Relaxed point defects in MgSiO3 (R-3)

Each is one defect in a periodic cell, named by the atoms that it adds and removes. Nearby atoms may have rearranged, and its site needn't be the most stable one. Unless it was free, the lattice is the bulk crystal's, which may come from another functional.

Si in place of one O atom (Mg16O47Si17, charge +6), loosely relaxed in r2SCAN:
80
Lattice="-4.7308 -8.194 0 -9.4616 0 0 -4.7308 -2.7313 -9.0414" pbc="T T T"
Si -14.13 -8.191 -8.916
Si -9.459 -8.215 -8.924
Si -7.046 -4.077 -8.928
O -8.43 -9.415 -8.067
O -15.67 -8.42 -8.058
O -8.823 -6.793 -8.106
O -6.146 -5.318 -8.055
O -8.616 -4.381 -8.089
O -13.203 -9.328 -8
O -10.896 -8.448 -7.996
O -13.603 -6.72 -8.028
O -6.575 -2.699 -7.992
O -13.307 -4.132 -7.88
O -11.154 -2.948 -7.828
O -11.082 -5.259 -7.704
Mg -9.246 -2.705 -7.277
Mg -7.049 -6.86 -7.171
Mg -4.859 -2.52 -7.169
Mg -11.877 -7.025 -7.135
Si -12.016 -4.136 -6.854
Mg -9.316 -5.705 -6.53
Mg -11.853 -9.587 -6.363
Mg -16.42 -9.419 -6.414
Mg -14.395 -5.461 -6.397
O -12.291 -2.997 -5.668
O -12.415 -5.265 -5.624
O -14.71 -9.663 -5.462
O -10.028 -9.616 -5.487
O -12.641 -7.979 -5.478
O -7.951 -7.987 -5.537
O -15.122 -7.024 -5.538
O -10.414 -6.945 -5.469
O -7.647 -5.526 -5.546
O -5.559 -3.824 -5.465
O -8.14 -2.97 -5.53
Si -9.408 -8.178 -4.625
Si -14.186 -8.147 -4.621
Si -7.138 -4.158 -4.629
Si -7.082 -6.845 -4.388
Si -11.767 -6.951 -4.309
Si -12.001 -4.103 -4.341
Si -4.961 -2.656 -4.265
Si -9.321 -2.593 -4.257
O -10.901 -3.009 -3.631
O -10.835 -8.074 -3.463
O -6.132 -8.044 -3.518
O -13.312 -6.963 -3.539
O -8.589 -7.041 -3.517
O -11.281 -5.416 -3.544
O -6.513 -5.407 -3.533
O -8.584 -3.968 -3.531
O -3.911 -3.855 -3.493
O -6.395 -2.901 -3.469
O -4.117 -1.355 -3.529
O -8.821 -1.247 -3.433
Mg -9.429 -5.503 -2.609
Mg -4.781 -5.478 -2.59
Mg -7.077 -1.314 -2.618
Mg -2.322 -1.349 -2.631
Mg -14.171 -8.166 -1.867
Mg -9.389 -8.188 -1.892
Mg -7.114 -4.1 -1.875
Mg -11.746 -4.129 -1.776
O -12.767 -5.583 -1.052
O -3.099 -2.535 -1.081
O -7.652 -8.251 -0.981
O -12.315 -8.206 -0.958
O -10.282 -6.662 -0.975
O -5.549 -6.637 -0.979
O -7.993 -5.61 -0.983
O -9.995 -4.172 -1.016
O -5.333 -4.12 -0.978
O -5.589 -1.586 -0.961
O -10.313 -1.503 -0.966
O -7.926 -2.503 -0.914
Si -11.823 -6.692 -0.196
Si -4.528 -2.793 -0.25
Si -7.07 -6.826 -0.118
Si -9.496 -2.787 -0.14
Si -7.004 -1.346 -0.084

Si in place of one O atom (Mg16O47Si17, charge -2), loosely relaxed in r2SCAN:
80
Lattice="-4.7308 -8.194 0 -9.4616 0 0 -4.7308 -2.7313 -9.0414" pbc="T T T"
Si -14.172 -8.18 -8.996
Si -11.816 -4.099 -8.988
Si -7.086 -4.098 -8.968
Si -9.44 -8.206 -8.936
O -10.944 -5.413 -8.257
O -8.576 -4.293 -8.174
O -11.196 -2.659 -8.211
O -13.231 -9.373 -8.085
O -8.524 -9.436 -8.059
O -15.675 -8.415 -8.106
O -10.961 -8.354 -8.05
O -13.602 -6.773 -8.064
O -8.787 -6.811 -8.1
O -6.163 -5.324 -8.059
O -13.331 -4.277 -8.05
O -6.51 -2.674 -8.07
Mg -9.335 -2.718 -7.278
Mg -6.967 -6.93 -7.16
Mg -11.851 -6.72 -7.082
Mg -4.759 -2.712 -7.111
Mg -16.476 -9.769 -6.42
Mg -11.835 -9.48 -6.432
Mg -9.215 -5.941 -6.412
Mg -14.281 -5.43 -6.425
Si -10.352 -4.112 -5.78
O -7.996 -7.967 -5.579
O -10.124 -9.584 -5.502
O -14.805 -9.463 -5.521
O -12.714 -8.031 -5.467
O -10.498 -7.09 -5.521
O -15.134 -6.96 -5.511
O -7.571 -5.502 -5.526
O -5.601 -3.888 -5.501
O -12.936 -2.807 -5.471
O -7.881 -2.778 -5.487
O -12.679 -5.641 -5.4
Si -14.233 -8.187 -4.625
Si -9.509 -8.206 -4.644
Si -12.02 -4.124 -4.568
Si -7.111 -4.045 -4.635
Si -11.923 -6.858 -4.353
Si -7.091 -6.793 -4.402
Si -9.507 -2.731 -4.383
Si -4.802 -2.691 -4.386
O -8.657 -6.977 -3.578
O -10.935 -8.052 -3.49
O -6.242 -8.027 -3.513
O -13.429 -7.085 -3.458
O -6.489 -5.412 -3.497
O -3.9 -3.919 -3.477
O -6.235 -2.891 -3.479
O -8.937 -1.317 -3.489
O -4.168 -1.267 -3.524
O -11.432 -5.51 -3.377
O -8.423 -3.891 -3.43
O -11.046 -2.907 -3.359
Mg -9.543 -5.367 -2.814
Mg -4.732 -5.477 -2.613
Mg -7.152 -1.367 -2.645
Mg -2.412 -1.349 -2.624
Mg -9.478 -8.149 -1.952
Mg -14.226 -8.209 -1.927
Mg -11.832 -4.093 -1.901
Mg -7.077 -4.083 -1.91
O -12.449 -8.24 -1.066
O -10.288 -6.6 -1.07
O -3.208 -2.541 -1.068
O -5.65 -1.498 -1.089
O -7.685 -8.212 -1.04
O -5.568 -6.642 -1
O -12.754 -5.622 -1.01
O -7.997 -5.589 -1.022
O -5.283 -4.17 -1.038
O -10.048 -4.13 -1.015
O -7.976 -2.513 -1.042
O -10.39 -1.491 -0.983
Si -11.813 -6.836 -0.182
Si -4.728 -2.714 -0.183
Si -7.083 -6.806 -0.143
Si -9.452 -2.722 -0.133

Si in place of one O atom (Mg16O47Si17, charge -4), loosely relaxed in r2SCAN:
80
Lattice="-4.7308 -8.194 0 -9.4616 0 0 -4.7308 -2.7313 -9.0414" pbc="T T T"
Si -14.211 -8.189 -8.97
Si -9.397 -8.202 -8.972
Si -7.07 -4.114 -8.983
O -10.762 -5.51 -8.316
O -8.569 -4.288 -8.196
O -13.491 -4.163 -8.157
O -8.546 -9.458 -8.075
O -13.227 -9.371 -8.073
O -15.689 -8.448 -8.069
O -10.951 -8.37 -8.084
O -8.708 -6.878 -8.128
O -13.616 -6.788 -8.072
O -6.168 -5.318 -8.086
O -11.242 -2.684 -8.095
O -6.528 -2.667 -8.097
Si -11.726 -4.308 -7.521
Mg -6.944 -6.89 -7.204
Mg -11.837 -6.81 -7.163
Mg -9.343 -2.728 -7.248
Mg -4.816 -2.684 -7.135
Mg -9.259 -5.849 -6.633
Mg -14.161 -5.42 -6.493
Mg -16.535 -9.622 -6.446
Mg -11.864 -9.471 -6.445
Si -10.388 -4.131 -5.694
O -10.138 -9.559 -5.552
O -8.002 -7.955 -5.6
O -10.495 -7.036 -5.558
O -7.613 -5.502 -5.576
O -7.893 -2.81 -5.586
O -14.816 -9.469 -5.541
O -12.72 -7.976 -5.503
O -15.138 -6.949 -5.546
O -5.588 -3.886 -5.523
O -12.935 -2.787 -5.479
O -12.855 -5.588 -5.079
Si -9.529 -8.163 -4.679
Si -7.117 -4.043 -4.689
Si -14.237 -8.18 -4.637
Si -7.105 -6.785 -4.453
Si -12.109 -4.145 -4.527
Si -4.828 -2.645 -4.398
Si -11.94 -6.849 -4.292
Si -9.511 -2.701 -4.325
O -6.261 -8.035 -3.561
O -8.661 -6.949 -3.599
O -4.142 -1.226 -3.609
O -10.934 -8.062 -3.532
O -6.48 -5.41 -3.549
O -8.444 -3.949 -3.514
O -6.286 -2.864 -3.542
O -8.891 -1.317 -3.526
O -13.459 -7.136 -3.442
O -3.907 -3.813 -3.406
O -11.383 -5.527 -3.298
O -10.991 -2.885 -3.329
Mg -4.709 -5.486 -2.651
Mg -9.504 -5.38 -2.693
Mg -2.422 -1.345 -2.623
Mg -7.117 -1.369 -2.35
Mg -9.478 -8.139 -1.988
Mg -14.189 -8.223 -1.905
Mg -11.813 -4.109 -1.879
Mg -7.066 -4.081 -1.939
O -5.443 -1.559 -1.326
O -12.436 -8.085 -1.226
O -8.086 -2.661 -1.196
O -7.688 -8.203 -1.068
O -5.254 -4.198 -1.092
O -3.137 -2.556 -1.073
O -10.26 -6.649 -1.01
O -5.576 -6.645 -1.031
O -12.737 -5.611 -1.009
O -8.005 -5.598 -1.036
O -10.092 -4.178 -0.994
O -10.421 -1.483 -1.039
Si -4.728 -2.648 -0.36
Si -11.846 -6.956 -0.22
Si -7.083 -6.813 -0.171
Si -9.386 -2.679 -0.211

Si in place of one O atom (Mg16O47Si17, charge +3, atomic moments summing to 0.6 μB), loosely relaxed in r2SCAN:
80
Lattice="-4.7308 -8.194 0 -9.4616 0 0 -4.7308 -2.7313 -9.0414" pbc="T T T"
Si -14.155 -8.213 -8.951
Si -11.895 -4.145 -8.964
Si -9.477 -8.197 -8.923
Si -7.084 -4.098 -8.934
O -8.471 -9.413 -8.076
O -15.686 -8.517 -8.051
O -13.651 -6.794 -8.064
O -8.803 -6.808 -8.086
O -6.189 -5.341 -8.074
O -13.394 -4.284 -8.065
O -8.61 -4.343 -8.065
O -13.227 -9.386 -8.036
O -10.939 -8.431 -8.025
O -11.05 -5.427 -7.989
O -6.516 -2.703 -8.024
O -11.237 -3.092 -7.608
Mg -11.934 -7.012 -7.157
Mg -6.966 -6.915 -7.185
Mg -9.266 -2.726 -7.16
Mg -4.732 -2.684 -7.137
Mg -14.277 -5.424 -6.46
Si -11.129 -4.421 -6.478
Mg -11.797 -9.584 -6.397
Mg -16.53 -9.539 -6.387
Mg -9.157 -5.795 -6.437
O -12.408 -5.475 -5.761
O -15.093 -7 -5.55
O -14.744 -9.667 -5.467
O -10.086 -9.558 -5.474
O -12.653 -8.011 -5.505
O -7.948 -7.957 -5.539
O -10.403 -6.977 -5.503
O -7.563 -5.498 -5.514
O -5.57 -3.854 -5.495
O -8.067 -2.897 -5.492
O -12.822 -2.749 -5.437
Si -9.449 -8.17 -4.606
Si -14.168 -8.143 -4.636
Si -7.068 -4.103 -4.621
Si -11.902 -3.911 -4.455
Si -11.793 -6.837 -4.391
Si -7.064 -6.812 -4.388
Si -4.789 -2.658 -4.374
Si -9.323 -2.582 -4.258
O -13.325 -6.937 -3.571
O -11.278 -5.347 -3.593
O -10.883 -7.986 -3.465
O -6.13 -8.027 -3.528
O -8.592 -6.995 -3.531
O -6.491 -5.394 -3.498
O -8.561 -3.942 -3.532
O -3.824 -3.882 -3.465
O -10.893 -2.87 -3.524
O -6.279 -2.905 -3.499
O -4.164 -1.276 -3.472
O -8.788 -1.219 -3.448
Mg -9.482 -5.466 -2.646
Mg -4.741 -5.437 -2.611
Mg -7.017 -1.334 -2.593
Mg -2.364 -1.298 -2.605
Mg -14.165 -8.183 -1.869
Mg -9.439 -8.194 -1.877
Mg -11.811 -4.051 -1.86
Mg -7.106 -4.101 -1.895
O -12.772 -5.554 -1.064
O -7.676 -8.234 -0.991
O -10.314 -6.65 -1.006
O -5.552 -6.631 -0.996
O -8.012 -5.617 -1
O -10.06 -4.173 -1.019
O -5.345 -4.125 -0.967
O -7.97 -2.518 -1.026
O -3.207 -2.512 -1.048
O -10.391 -1.513 -1.015
O -12.344 -8.199 -0.877
O -5.676 -1.515 -0.908
Si -11.865 -6.677 -0.229
Si -4.667 -2.744 -0.158
Si -7.073 -6.838 -0.126
Si -9.497 -2.747 -0.141

Si in place of one O atom (Mg16O47Si17, charge +1, atomic moments summing to 0.6 μB), loosely relaxed in r2SCAN:
80
Lattice="-4.7308 -8.194 0 -9.4616 0 0 -4.7308 -2.7313 -9.0414" pbc="T T T"
Si -14.144 -8.192 -8.961
Si -7.055 -4.111 -8.977
Si -9.456 -8.196 -8.936
Si -11.789 -4.168 -8.875
O -8.471 -9.423 -8.063
O -13.199 -9.348 -8.065
O -15.681 -8.481 -8.064
O -13.614 -6.793 -8.055
O -8.752 -6.831 -8.121
O -10.898 -5.471 -8.105
O -6.146 -5.33 -8.071
O -8.542 -4.363 -8.128
O -10.937 -8.374 -8.033
O -13.32 -4.32 -8.008
O -6.514 -2.687 -8.04
O -11.106 -3.035 -7.61
Mg -6.959 -6.895 -7.178
Mg -9.026 -2.737 -7.219
Mg -11.895 -6.833 -7.07
Mg -4.731 -2.719 -7.124
Mg -9.22 -5.856 -6.5
Mg -16.562 -9.551 -6.387
Mg -11.765 -9.461 -6.406
Mg -14.295 -5.428 -6.42
Si -10.645 -4.006 -6.169
O -7.995 -7.942 -5.554
O -14.791 -9.555 -5.508
O -10.102 -9.54 -5.472
O -12.697 -8.025 -5.459
O -15.133 -6.985 -5.518
O -10.463 -6.972 -5.491
O -7.609 -5.489 -5.547
O -5.604 -3.854 -5.502
O -12.908 -2.778 -5.467
O -7.933 -2.773 -5.502
O -12.694 -5.624 -5.381
Si -7.107 -4.063 -4.653
Si -14.217 -8.181 -4.605
Si -9.497 -8.16 -4.605
Si -12.074 -4.127 -4.578
Si -7.098 -6.799 -4.402
Si -9.446 -2.661 -4.426
Si -4.813 -2.658 -4.373
Si -11.899 -6.839 -4.347
O -8.573 -3.952 -3.604
O -10.989 -2.935 -3.562
O -10.922 -8.011 -3.463
O -6.205 -8.028 -3.522
O -8.634 -6.981 -3.546
O -11.312 -5.411 -3.502
O -6.521 -5.39 -3.515
O -3.896 -3.898 -3.462
O -6.289 -2.898 -3.483
O -8.892 -1.307 -3.476
O -4.173 -1.268 -3.488
O -13.378 -7.07 -3.422
Mg -9.489 -5.436 -2.671
Mg -2.362 -1.366 -2.661
Mg -4.765 -5.465 -2.623
Mg -7.097 -1.351 -2.596
Mg -14.156 -8.201 -1.867
Mg -9.44 -8.195 -1.904
Mg -11.8 -4.068 -1.946
Mg -7.09 -4.081 -1.92
O -12.754 -5.581 -1.065
O -3.179 -2.534 -1.083
O -7.662 -8.228 -1.012
O -10.29 -6.648 -0.999
O -5.544 -6.642 -0.986
O -7.999 -5.601 -1.03
O -10.041 -4.157 -1.015
O -5.306 -4.157 -1.02
O -7.938 -2.516 -1.003
O -10.356 -1.508 -0.999
O -5.638 -1.501 -0.956
O -12.319 -8.221 -0.821
Si -11.842 -6.69 -0.214
Si -4.678 -2.752 -0.179
Si -7.064 -6.818 -0.14
Si -9.444 -2.738 -0.121

Si in place of one O atom (Mg16O47Si17, charge +5, atomic moments summing to 0.4 μB), loosely relaxed in r2SCAN:
80
Lattice="-4.7308 -8.194 0 -9.4616 0 0 -4.7308 -2.7313 -9.0414" pbc="T T T"
Si -14.15 -8.209 -8.92
Si -9.466 -8.201 -8.915
Si -7.055 -4.076 -8.921
O -8.453 -9.407 -8.059
O -15.685 -8.415 -8.054
O -8.849 -6.777 -8.071
O -13.611 -6.74 -8.054
O -6.132 -5.312 -8.054
O -8.612 -4.349 -8.066
O -13.213 -9.353 -8.012
O -10.92 -8.434 -8.007
O -6.536 -2.695 -8.006
O -13.199 -4.151 -7.856
O -11.066 -5.285 -7.819
O -11.144 -2.905 -7.824
Mg -7.073 -6.842 -7.158
Mg -9.267 -2.701 -7.203
Mg -11.881 -6.997 -7.143
Mg -4.804 -2.586 -7.145
Si -11.844 -4.121 -6.771
Mg -9.359 -5.613 -6.472
Mg -11.819 -9.578 -6.383
Mg -16.448 -9.433 -6.415
Mg -14.346 -5.464 -6.421
O -12.484 -2.952 -5.658
O -12.448 -5.321 -5.636
O -14.72 -9.666 -5.475
O -10.023 -9.622 -5.491
O -12.647 -7.986 -5.493
O -7.944 -7.985 -5.529
O -15.119 -7.013 -5.537
O -10.412 -6.963 -5.484
O -7.652 -5.518 -5.535
O -5.555 -3.851 -5.473
O -8.091 -2.937 -5.512
Si -14.184 -8.152 -4.628
Si -9.412 -8.188 -4.627
Si -7.111 -4.148 -4.626
Si -7.082 -6.84 -4.387
Si -11.927 -4.103 -4.401
Si -11.769 -6.939 -4.331
Si -4.889 -2.686 -4.298
Si -9.321 -2.599 -4.272
O -11.259 -5.424 -3.553
O -10.901 -2.98 -3.621
O -10.844 -8.074 -3.472
O -6.129 -8.045 -3.519
O -13.309 -6.969 -3.542
O -8.592 -7.042 -3.515
O -6.507 -5.413 -3.522
O -8.57 -3.96 -3.53
O -3.85 -3.881 -3.498
O -6.337 -2.92 -3.473
O -4.11 -1.354 -3.528
O -8.814 -1.247 -3.444
Mg -9.436 -5.498 -2.614
Mg -4.763 -5.47 -2.598
Mg -7.062 -1.338 -2.619
Mg -2.328 -1.347 -2.625
Mg -14.171 -8.166 -1.872
Mg -9.405 -8.198 -1.883
Mg -7.106 -4.109 -1.877
Mg -11.795 -4.11 -1.815
O -7.652 -8.249 -0.983
O -10.296 -6.671 -0.968
O -5.553 -6.627 -0.984
O -12.77 -5.577 -1.041
O -8.009 -5.616 -0.988
O -10.036 -4.187 -1.034
O -5.333 -4.116 -0.968
O -3.131 -2.527 -1.049
O -5.624 -1.569 -0.952
O -10.324 -1.509 -0.971
O -12.342 -8.208 -0.944
O -7.96 -2.513 -0.947
Si -11.839 -6.702 -0.184
Si -9.515 -2.815 -0.169
Si -4.577 -2.768 -0.199
Si -7.07 -6.827 -0.12
Si -7.062 -1.367 -0.049

Si in place of one O atom (Mg16O47Si17, charge -1, atomic moments summing to 0.5 μB), loosely relaxed in r2SCAN:
80
Lattice="-4.7308 -8.194 0 -9.4616 0 0 -4.7308 -2.7313 -9.0414" pbc="T T T"
Si -14.174 -8.186 -8.968
Si -9.433 -8.213 -8.956
Si -11.809 -4.116 -8.968
Si -7.085 -4.09 -8.972
O -10.926 -5.424 -8.233
O -8.578 -4.301 -8.167
O -13.223 -9.366 -8.073
O -8.522 -9.439 -8.054
O -15.68 -8.426 -8.077
O -10.951 -8.352 -8.058
O -13.613 -6.776 -8.055
O -8.76 -6.821 -8.138
O -6.159 -5.309 -8.064
O -11.192 -2.696 -8.116
O -6.508 -2.67 -8.07
O -13.322 -4.294 -8.043
Mg -6.952 -6.894 -7.187
Mg -9.291 -2.714 -7.247
Mg -11.867 -6.748 -7.096
Mg -4.751 -2.728 -7.126
Mg -9.216 -5.964 -6.495
Mg -16.554 -9.624 -6.421
Mg -11.812 -9.476 -6.438
Mg -14.278 -5.43 -6.43
Si -10.346 -4.15 -5.759
O -8.012 -7.944 -5.588
O -10.103 -9.577 -5.509
O -14.833 -9.507 -5.516
O -12.723 -8.03 -5.477
O -10.497 -7.059 -5.521
O -15.146 -6.963 -5.525
O -7.603 -5.49 -5.541
O -5.597 -3.877 -5.511
O -12.891 -2.817 -5.48
O -7.9 -2.768 -5.505
O -12.686 -5.63 -5.39
Si -7.12 -4.039 -4.655
Si -14.243 -8.184 -4.634
Si -9.515 -8.191 -4.634
Si -12.049 -4.132 -4.551
Si -11.923 -6.857 -4.357
Si -7.107 -6.785 -4.411
Si -9.512 -2.694 -4.377
Si -4.802 -2.683 -4.395
O -8.662 -6.974 -3.573
O -10.938 -8.048 -3.493
O -6.242 -8.023 -3.531
O -13.421 -7.078 -3.46
O -6.507 -5.401 -3.515
O -8.485 -3.916 -3.486
O -3.91 -3.916 -3.473
O -6.259 -2.89 -3.498
O -8.934 -1.306 -3.492
O -4.167 -1.268 -3.529
O -11.379 -5.483 -3.417
O -11.041 -2.91 -3.385
Mg -9.514 -5.405 -2.696
Mg -4.752 -5.479 -2.617
Mg -7.144 -1.362 -2.633
Mg -2.402 -1.347 -2.627
Mg -14.207 -8.203 -1.916
Mg -9.472 -8.169 -1.94
Mg -11.832 -4.095 -1.894
Mg -7.083 -4.083 -1.926
O -5.283 -4.169 -1.052
O -3.203 -2.531 -1.076
O -5.654 -1.504 -1.076
O -12.427 -8.251 -1.023
O -7.682 -8.21 -1.038
O -10.285 -6.628 -1.032
O -5.568 -6.642 -1.006
O -12.742 -5.644 -1.017
O -8.007 -5.588 -1.025
O -10.055 -4.142 -1.005
O -7.973 -2.525 -1.041
O -10.383 -1.491 -0.991
Si -11.807 -6.852 -0.15
Si -4.72 -2.72 -0.199
Si -7.081 -6.805 -0.145
Si -9.453 -2.723 -0.135

Si in place of one O atom (Mg16O47Si17, charge -3, atomic moments summing to 0.5 μB), loosely relaxed in r2SCAN:
80
Lattice="-4.7308 -8.194 0 -9.4616 0 0 -4.7308 -2.7313 -9.0414" pbc="T T T"
Si -14.201 -8.18 -8.971
Si -9.411 -8.203 -8.969
Si -7.067 -4.11 -8.975
O -10.843 -5.509 -8.305
O -8.571 -4.304 -8.183
O -8.538 -9.452 -8.074
O -13.224 -9.362 -8.078
O -15.686 -8.426 -8.082
O -10.949 -8.368 -8.073
O -13.6 -6.775 -8.059
O -8.737 -6.848 -8.141
O -6.138 -5.3 -8.067
O -6.525 -2.666 -8.078
O -11.186 -2.633 -8.14
O -13.363 -4.247 -8.008
Si -11.635 -4.188 -7.602
Mg -6.958 -6.881 -7.227
Mg -9.287 -2.713 -7.238
Mg -11.852 -6.823 -7.121
Mg -4.8 -2.691 -7.126
Mg -9.243 -5.917 -6.567
Mg -16.549 -9.589 -6.451
Mg -14.269 -5.434 -6.46
Mg -11.838 -9.478 -6.445
Si -10.4 -4.144 -5.758
O -8.019 -7.946 -5.603
O -7.606 -5.498 -5.574
O -7.916 -2.791 -5.566
O -10.127 -9.573 -5.539
O -14.83 -9.489 -5.53
O -12.728 -8.01 -5.504
O -10.505 -7.062 -5.547
O -15.155 -6.968 -5.545
O -5.605 -3.879 -5.518
O -12.919 -2.802 -5.479
O -12.766 -5.621 -5.269
Si -9.531 -8.183 -4.657
Si -7.132 -4.039 -4.676
Si -14.243 -8.182 -4.638
Si -12.09 -4.155 -4.54
Si -7.118 -6.788 -4.444
Si -9.515 -2.678 -4.376
Si -4.828 -2.662 -4.395
Si -11.935 -6.867 -4.326
O -6.261 -8.031 -3.554
O -8.671 -6.958 -3.596
O -4.142 -1.248 -3.592
O -10.941 -8.066 -3.521
O -13.463 -7.086 -3.485
O -6.506 -5.405 -3.543
O -8.5 -3.948 -3.547
O -6.294 -2.873 -3.531
O -8.909 -1.306 -3.522
O -11.401 -5.511 -3.358
O -3.918 -3.875 -3.446
O -11.01 -2.9 -3.374
Mg -9.517 -5.397 -2.686
Mg -4.745 -5.484 -2.622
Mg -2.412 -1.351 -2.621
Mg -7.113 -1.364 -2.341
Mg -9.474 -8.153 -1.965
Mg -14.19 -8.214 -1.926
Mg -11.814 -4.107 -1.89
Mg -7.082 -4.071 -1.936
O -5.446 -1.567 -1.287
O -12.45 -8.076 -1.214
O -8.085 -2.643 -1.185
O -7.678 -8.208 -1.054
O -5.272 -4.194 -1.082
O -3.123 -2.557 -1.065
O -10.264 -6.623 -1.039
O -5.573 -6.645 -1.024
O -12.745 -5.597 -1.015
O -8.005 -5.593 -1.035
O -10.089 -4.164 -0.987
O -10.38 -1.468 -0.991
Si -4.729 -2.672 -0.329
Si -11.841 -6.917 -0.247
Si -7.081 -6.808 -0.167
Si -9.373 -2.698 -0.198

Si in place of one Mg atom (Mg15O48Si17, charge +2), loosely relaxed in r2SCAN:
80
Lattice="-4.7308 -8.194 0 -9.4616 0 0 -4.7308 -2.7313 -9.0414" pbc="T T T"
Si -14.192 -8.194 -8.917
Si -9.493 -8.195 -8.91
Si -11.811 -4.068 -8.908
Si -7.078 -4.125 -8.909
O -13.233 -9.417 -8.035
O -15.73 -8.412 -8.035
O -11.004 -8.368 -8.049
O -13.612 -6.752 -8.035
O -8.887 -6.802 -8.034
O -10.909 -5.29 -8.032
O -6.172 -5.346 -8.048
O -8.586 -4.293 -8.033
O -11.206 -2.672 -8.049
O -8.666 -9.581 -7.917
O -13.424 -4.09 -7.917
O -6.289 -2.714 -7.917
Mg -11.824 -6.811 -7.129
Mg -7.112 -6.834 -7.13
Mg -9.448 -2.742 -7.129
Si -4.729 -2.73 -7.068
Mg -16.51 -9.534 -6.418
Mg -11.872 -9.532 -6.419
Mg -14.193 -5.515 -6.418
Mg -9.46 -5.463 -6.432
O -10.029 -9.675 -5.66
O -5.53 -3.849 -5.659
O -12.828 -2.865 -5.663
O -14.772 -9.605 -5.513
O -12.68 -7.992 -5.513
O -7.94 -7.995 -5.535
O -15.124 -6.986 -5.514
O -10.385 -6.983 -5.535
O -12.415 -5.514 -5.535
O -7.683 -5.503 -5.534
O -10.317 -3.904 -5.534
O -8.029 -2.879 -5.535
Si -9.437 -8.165 -4.664
Si -11.813 -4.132 -4.663
Si -7.131 -4.091 -4.664
Si -14.192 -8.194 -4.625
Si -11.828 -6.845 -4.402
Si -7.081 -6.822 -4.402
Si -9.473 -2.722 -4.402
Si -4.73 -2.731 -4.403
O -10.876 -8.079 -3.563
O -6.486 -5.38 -3.563
O -3.808 -3.951 -3.589
O -11.019 -2.927 -3.564
O -6.247 -2.918 -3.589
O -4.134 -1.324 -3.589
O -6.17 -8.038 -3.505
O -13.336 -7.024 -3.506
O -8.598 -7.024 -3.521
O -11.245 -5.428 -3.521
O -8.538 -3.935 -3.52
O -8.876 -1.325 -3.506
Mg -9.461 -5.463 -2.632
Mg -4.748 -5.466 -2.629
Mg -2.353 -1.379 -2.63
Mg -7.09 -1.348 -2.629
Mg -14.192 -8.194 -1.896
Mg -9.421 -8.199 -1.897
Mg -11.851 -4.127 -1.897
Mg -7.11 -4.06 -1.897
O -12.413 -8.241 -0.987
O -10.283 -6.643 -1.004
O -5.58 -6.629 -0.987
O -8.029 -5.584 -1.005
O -10.072 -4.162 -1.005
O -5.316 -4.144 -1.012
O -3.214 -2.532 -1.013
O -10.392 -1.518 -0.987
O -5.662 -1.516 -1.013
O -7.64 -8.227 -0.889
O -12.766 -5.656 -0.891
O -7.978 -2.504 -0.889
Si -11.769 -6.865 -0.135
Si -7.093 -6.758 -0.136
Si -9.523 -2.765 -0.136
Si -4.73 -2.729 -0.129

Si in place of one Mg atom (Mg15O48Si17, charge +1, atomic moments summing to 0.7 μB), loosely relaxed in r2SCAN:
80
Lattice="-4.7308 -8.194 0 -9.4616 0 0 -4.7308 -2.7313 -9.0414" pbc="T T T"
Si -9.497 -8.164 -8.961
Si -11.782 -4.081 -8.961
Si -7.105 -4.141 -8.962
Si -14.192 -8.194 -8.905
O -8.642 -9.548 -8.067
O -10.988 -8.385 -8.064
O -6.165 -5.323 -8.064
O -13.407 -4.126 -8.068
O -11.228 -2.678 -8.063
O -6.33 -2.711 -8.069
O -13.226 -9.423 -8.038
O -15.739 -8.414 -8.039
O -8.876 -6.802 -8.042
O -13.61 -6.743 -8.039
O -10.914 -5.299 -8.04
O -8.591 -4.285 -8.039
Si -4.73 -2.731 -7.444
Mg -11.828 -6.823 -7.108
Mg -7.1 -6.831 -7.108
Mg -9.456 -2.733 -7.108
Mg -16.564 -9.582 -6.377
Mg -11.803 -9.556 -6.377
Mg -9.461 -5.463 -6.401
Mg -14.207 -5.444 -6.377
O -14.775 -9.61 -5.522
O -12.674 -7.992 -5.523
O -7.954 -8.007 -5.519
O -15.127 -6.981 -5.523
O -10.393 -6.967 -5.509
O -12.418 -5.496 -5.519
O -7.693 -5.517 -5.51
O -10.298 -3.905 -5.509
O -8.012 -2.885 -5.52
O -10.093 -9.574 -5.436
O -5.585 -3.955 -5.435
O -12.706 -2.86 -5.436
Si -14.191 -8.193 -4.653
Si -9.467 -8.189 -4.62
Si -11.818 -4.094 -4.62
Si -7.097 -4.105 -4.619
Si -11.829 -6.82 -4.394
Si -7.103 -6.834 -4.394
Si -9.452 -2.734 -4.394
Si -4.731 -2.731 -4.411
O -6.168 -8.055 -3.526
O -10.901 -8.011 -3.495
O -13.353 -7.016 -3.524
O -8.612 -7.025 -3.51
O -11.239 -5.416 -3.51
O -6.533 -5.435 -3.495
O -8.531 -3.946 -3.509
O -3.796 -3.948 -3.488
O -10.947 -2.94 -3.495
O -6.251 -2.93 -3.487
O -8.862 -1.315 -3.525
O -4.142 -1.314 -3.487
Mg -4.753 -5.455 -2.659
Mg -2.359 -1.388 -2.659
Mg -7.08 -1.349 -2.659
Mg -9.461 -5.462 -2.632
Mg -14.192 -8.194 -1.958
Mg -9.434 -8.203 -1.923
Mg -11.848 -4.116 -1.924
Mg -7.1 -4.068 -1.922
O -12.405 -8.24 -1.024
O -7.665 -8.233 -0.951
O -10.277 -6.64 -0.999
O -5.586 -6.623 -1.024
O -8.034 -5.579 -0.998
O -10.074 -4.168 -0.998
O -5.325 -4.136 -1.001
O -3.215 -2.546 -1.002
O -10.395 -1.526 -1.023
O -5.65 -1.512 -1.004
O -12.758 -5.633 -0.949
O -7.96 -2.523 -0.949
Si -11.772 -6.849 -0.165
Si -7.105 -6.772 -0.165
Si -9.505 -2.769 -0.165
Si -4.73 -2.729 -0.117
